Relaxed structures: F-43m ZnS(110) on Pa-3 RuS2(100)

3 cells of ZnS(110) on 2 of RuS2(100), with [001] along [010]; the film is strained by +4.6% and −1.4% in the plane and −1.7% along its normal. The learned potential PET-MAD placed the film on the substrate, for up to three pairs of terminations. DFT then relaxed up to 6 Å on each side of the interface, with the rest of the substrate held and the rest of the film rigid, and the same atoms of each slab alone.

The interface (32 Ru, 94 S and 30 Zn atoms), relaxed in r2SCAN+rVV10:
156
Lattice="5.6178 0 0 0 11.2356 0 0 0 53.76" pbc="T T F"
S 4.988 0.564 7.123
S 3.441 3.375 7.128
S 4.988 6.182 7.123
S 3.441 8.993 7.128
Ru 5.586 2.696 7.825
Ru 2.845 5.503 7.827
Ru 5.586 8.313 7.825
Ru 2.845 11.121 7.827
S 2.179 2.099 8.33
S 0.631 4.908 8.332
S 2.179 7.717 8.33
S 0.631 10.526 8.332
S 4.995 2.156 9.895
S 3.435 4.965 9.898
S 4.995 7.774 9.895
S 3.435 10.583 9.898
Ru 2.824 2.804 10.538
Ru 5.607 5.613 10.538
Ru 2.824 8.422 10.538
Ru 5.607 11.231 10.538
S 2.17 0.631 11.179
S 0.641 3.44 11.177
S 2.17 6.249 11.179
S 0.641 9.058 11.177
S 4.989 0.629 12.721
S 3.438 3.438 12.721
S 4.989 6.247 12.721
S 3.438 9.055 12.721
Ru 2.809 0 13.35
Ru 0 2.809 13.35
Ru 2.809 5.618 13.35
Ru 0 8.427 13.35
S 2.18 2.18 13.979
S 0.629 4.989 13.979
S 2.18 7.798 13.979
S 0.629 10.607 13.979
S 4.989 2.18 15.53
S 3.438 4.989 15.53
S 4.989 7.798 15.53
S 3.438 10.607 15.53
Ru 0 0 16.159
Ru 2.809 2.809 16.159
Ru 0 5.618 16.159
Ru 2.809 8.427 16.159
S 2.18 0.629 16.788
S 0.629 3.438 16.788
S 2.18 6.247 16.788
S 0.629 9.055 16.788
S 4.989 0.629 18.339
S 3.438 3.438 18.339
S 4.989 6.247 18.339
S 3.438 9.055 18.339
Ru 2.809 0 18.968
Ru 0 2.809 18.968
Ru 2.809 5.618 18.968
Ru 0 8.427 18.968
S 2.18 2.18 19.597
S 0.629 4.989 19.597
S 2.18 7.798 19.597
S 0.629 10.607 19.597
S 4.989 2.18 21.148
S 3.438 4.989 21.148
S 4.989 7.798 21.148
S 3.438 10.607 21.148
Ru 0 0 21.777
Ru 2.809 2.809 21.777
Ru 0 5.618 21.777
Ru 2.809 8.427 21.777
S 2.18 0.629 22.406
S 0.629 3.438 22.406
S 2.18 6.247 22.406
S 0.629 9.055 22.406
S 3.447 3.429 23.949
S 4.984 6.239 23.95
S 3.447 9.059 23.938
S 4.986 0.627 23.958
Ru 0.01 2.794 24.59
Ru 2.807 5.607 24.587
Ru 0.001 8.416 24.577
Ru 2.808 11.227 24.591
S 2.184 2.178 25.229
S 0.624 4.961 25.24
S 2.169 7.773 25.191
S 0.625 10.607 25.233
S 5.001 7.736 26.741
S 5.03 2.126 26.812
S 3.447 4.923 26.758
S 3.429 10.523 26.762
Ru 2.838 2.743 27.32
Ru 5.613 5.572 27.328
Ru 2.793 8.342 27.266
Ru 5.598 11.101 27.373
S 2.097 0.616 27.941
S 2.118 6.193 27.924
S 0.688 8.978 27.942
S 0.703 3.413 28
S 3.843 3.138 29.806
S 4.647 6.727 29.781
S 4.598 10.745 29.793
Zn 2.909 5.217 30.003
Zn 2.93 1.058 30.084
Zn 3.543 8.721 30.087
Zn 5.591 3.122 31.403
S 1.732 8.725 31.594
S 1.455 4.953 31.735
Zn 0.255 6.889 31.718
Zn 0.26 10.558 31.706
S 1.436 1.276 31.765
Zn 2.974 1.266 33.539
S 4.382 3.106 33.484
Zn 2.968 4.942 33.528
S 4.372 6.852 33.523
S 4.375 10.591 33.516
Zn 2.992 8.722 33.567
S 1.555 1.225 35.39
Zn 0.155 3.097 35.391
S 1.555 4.97 35.39
Zn 0.155 6.842 35.391
S 1.555 8.715 35.39
Zn 0.155 10.587 35.391
Zn 2.964 1.224 37.258
S 4.364 3.097 37.257
Zn 2.964 4.97 37.258
S 4.364 6.842 37.257
Zn 2.964 8.715 37.258
S 4.364 10.588 37.257
S 1.555 1.225 39.125
Zn 0.155 3.097 39.126
S 1.555 4.97 39.125
Zn 0.155 6.842 39.126
S 1.555 8.715 39.125
Zn 0.155 10.587 39.126
Zn 2.964 1.224 40.993
S 4.364 3.097 40.992
Zn 2.964 4.97 40.993
S 4.364 6.842 40.992
Zn 2.964 8.715 40.993
S 4.364 10.588 40.992
Zn 0.165 3.104 42.83
Zn 0.165 6.849 42.83
Zn 0.165 10.594 42.83
S 1.573 1.231 42.874
S 1.573 4.976 42.874
S 1.573 8.721 42.874
S 4.364 3.109 44.711
S 4.364 6.854 44.711
S 4.364 10.599 44.711
Zn 2.961 1.236 44.806
Zn 2.961 4.981 44.806
Zn 2.961 8.727 44.806
Zn 0.535 3.113 46.121
Zn 0.535 6.858 46.121
Zn 0.535 10.603 46.121
S 1.626 1.239 46.69
S 1.626 4.984 46.69
S 1.626 8.73 46.69

The strained slab of F-43m ZnS(110) alone (30 S and 30 Zn atoms), relaxed in r2SCAN+rVV10:
60
Lattice="5.6178 0 0 0 11.2356 0 0 0 30.24" pbc="T T F"
S 4.492 3.082 6.621
S 4.491 6.827 6.621
S 4.49 10.572 6.624
Zn 3.4 1.21 7.192
Zn 3.401 4.955 7.192
Zn 3.398 8.701 7.192
Zn 0.208 3.079 8.504
Zn 0.207 6.824 8.504
Zn 0.207 10.569 8.505
S 1.611 1.206 8.602
S 1.611 4.952 8.601
S 1.609 8.696 8.603
S 4.439 3.073 10.439
S 4.438 6.819 10.439
S 4.438 10.564 10.44
Zn 3.031 1.201 10.479
Zn 3.031 4.946 10.479
Zn 3.03 8.691 10.479
S 1.61 1.194 12.319
Zn 0.21 3.067 12.32
S 1.61 4.939 12.319
Zn 0.21 6.812 12.32
S 1.61 8.684 12.319
Zn 0.21 10.557 12.32
Zn 3.019 1.194 14.187
S 4.419 3.067 14.186
Zn 3.019 4.939 14.187
S 4.419 6.812 14.186
Zn 3.019 8.684 14.187
S 4.419 10.557 14.186
S 1.61 1.194 16.054
Zn 0.21 3.067 16.054
S 1.61 4.939 16.054
Zn 0.21 6.812 16.054
S 1.61 8.684 16.054
Zn 0.21 10.557 16.054
Zn 3.019 1.194 17.922
S 4.419 3.067 17.921
Zn 3.019 4.939 17.922
S 4.419 6.812 17.921
Zn 3.019 8.684 17.922
S 4.419 10.557 17.921
S 1.628 1.201 19.803
Zn 0.22 3.073 19.759
S 1.628 4.946 19.803
Zn 0.22 6.818 19.759
S 1.628 8.691 19.803
Zn 0.22 10.563 19.759
S 4.419 3.078 21.64
S 4.419 6.823 21.64
S 4.419 10.569 21.64
Zn 3.016 1.206 21.735
Zn 3.016 4.951 21.735
Zn 3.016 8.696 21.735
Zn 0.59 3.083 23.049
Zn 0.59 6.828 23.049
Zn 0.59 10.573 23.049
S 1.681 1.209 23.619
S 1.681 4.954 23.619
S 1.681 8.699 23.619
